Relaxed surfaces of SrSn (Cmcm)

Miller indices refer to the conventional cell with roughly a = 5.0 Å, b = 12.0 Å, c = 4.5 Å. A slab's termination, or an adsorbate's site, needn't be the most stable one. Unless it was free, the lattice is the bulk crystal's, which may come from another functional.

A (010) slab (4 Sn and 4 Sr atoms), relaxed in r2SCAN:
8
Lattice="4.5334 0 0 0 5.0945 0 0 0 24.703" pbc="T T F"
Sr 1.133 0 7.802
Sn 3.4 2.547 8.337
Sn 1.133 2.547 10.268
Sr 3.4 0 10.967
Sr 1.133 2.547 13.736
Sn 3.4 0 14.435
Sn 1.133 0 16.366
Sr 3.4 2.547 16.901

A (010) slab with Sn4 beyond the crystal's formula (10 Sn and 6 Sr atoms), relaxed in r2SCAN:
16
Lattice="6.8195 0 0 0.7923 6.7733 0 0 0 24.703" pbc="T T F"
Sr 4.559 2.54 7.687
Sn 1.546 5.927 8.211
Sn 1.15 2.54 8.302
Sn 4.955 5.927 8.303
Sn 2.655 0.843 10.263
Sn 6.463 4.237 10.263
Sr 6.088 0.831 10.954
Sr 3.031 4.249 10.954
Sr 2.678 0.831 13.749
Sr 6.44 4.249 13.749
Sn 6.065 0.843 14.44
Sn 3.053 4.237 14.44
Sn 4.559 2.54 16.401
Sn 1.546 5.927 16.4
Sn 4.955 5.927 16.492
Sr 1.15 2.54 17.016
